Relaxed structures from a DFT study of a free-standing (110) film of 5 cation layers cut from cubic (Fm-3m) HfO2; bare

They can include metastable forms, forms that only their symmetry keeps from distorting, and reference structures, such as a clean host or a free molecule. Many lattices were held, and may come from another functional. Learned potentials proposed many of the starting structures, and made any amorphous part.

A film (10 Hf and 20 O atoms), relaxed in r2SCAN+rVV10:
30
Lattice="5.0398 0 0 0 7.1274 0 0 0 22.8" pbc="T T F"
O 0.509 5.417 7.008
O 3.16 2.487 7.331
O 0.561 1.7 7.784
Hf 4.631 3.746 7.807
Hf 4.716 6.961 7.903
O 3.323 5.34 7.979
Hf 2.168 2.014 8.999
O 3.255 0.334 9.335
O 1.032 3.874 9.303
O 0.725 6.682 9.572
Hf 2.387 5.463 9.722
O 3.583 3.447 9.756
O 1.123 1.818 10.857
O 3.765 5.627 11.217
Hf 5.011 3.432 11.251
Hf 0.038 0.135 11.548
O 1.283 5.068 11.583
O 3.926 1.749 11.943
O 1.467 0.121 13.044
Hf 2.662 5.232 13.078
O 4.323 4.012 13.228
O 1.795 3.233 13.465
O 4.018 6.821 13.496
Hf 2.882 1.553 13.802
O 1.726 5.355 14.821
Hf 0.333 3.734 14.896
O 4.49 1.867 15.016
Hf 0.418 6.949 14.993
O 1.892 1.078 15.47
O 4.54 5.279 15.792

A film (10 Hf and 20 O atoms), relaxed in r2SCAN+rVV10 with its symmetry held:
30
Lattice="5.0398 0 0 0 7.1274 0 0 0 21.2" pbc="T T F"
O 1.213 1.782 7.013
O 3.826 1.782 7.013
O 1.213 5.346 7.013
O 3.826 5.346 7.013
Hf 0 0 7.243
Hf 0 3.564 7.243
Hf 2.52 1.782 8.683
Hf 2.52 5.346 8.683
O 1.268 0 8.822
O 3.772 0 8.822
O 1.268 3.564 8.822
O 3.772 3.564 8.822
Hf 0 0 10.6
O 1.257 1.782 10.6
O 3.783 1.782 10.6
Hf 0 3.564 10.6
O 1.257 5.346 10.6
O 3.783 5.346 10.6
O 1.268 0 12.378
O 3.772 0 12.378
O 1.268 3.564 12.378
O 3.772 3.564 12.378
Hf 2.52 1.782 12.517
Hf 2.52 5.346 12.517
Hf 0 0 13.957
Hf 0 3.564 13.957
O 1.213 1.782 14.187
O 3.826 1.782 14.187
O 1.213 5.346 14.187
O 3.826 5.346 14.187

A film (10 Hf and 20 O atoms), relaxed in r2SCAN+rVV10:
30
Lattice="5.0398 0 0 0 7.1274 0 0 0 22.5" pbc="T T F"
O 4.245 5.342 7.009
O 1.465 2.134 7.34
O 4.101 1.7 7.68
Hf 0.143 3.636 7.795
Hf 0.027 6.955 7.788
O 1.451 5.333 7.873
Hf 2.574 1.818 8.998
O 3.758 3.789 9.319
O 3.78 6.843 9.357
O 1.253 0.257 9.468
O 1.231 3.35 9.604
Hf 2.324 5.333 9.655
O 0.735 5.378 10.884
O 3.402 1.797 10.974
Hf 4.82 0.001 11.249
Hf 4.822 3.565 11.25
O 3.402 5.332 11.525
O 0.735 1.752 11.615
Hf 2.324 1.797 12.843
O 1.232 3.779 12.895
O 1.254 6.872 13.03
O 3.781 0.287 13.142
O 3.758 3.34 13.18
Hf 2.574 5.312 13.501
O 1.452 1.796 14.625
Hf 0.028 0.173 14.711
Hf 0.144 3.493 14.703
O 4.102 5.429 14.818
O 1.465 4.994 15.159
O 4.246 1.786 15.491
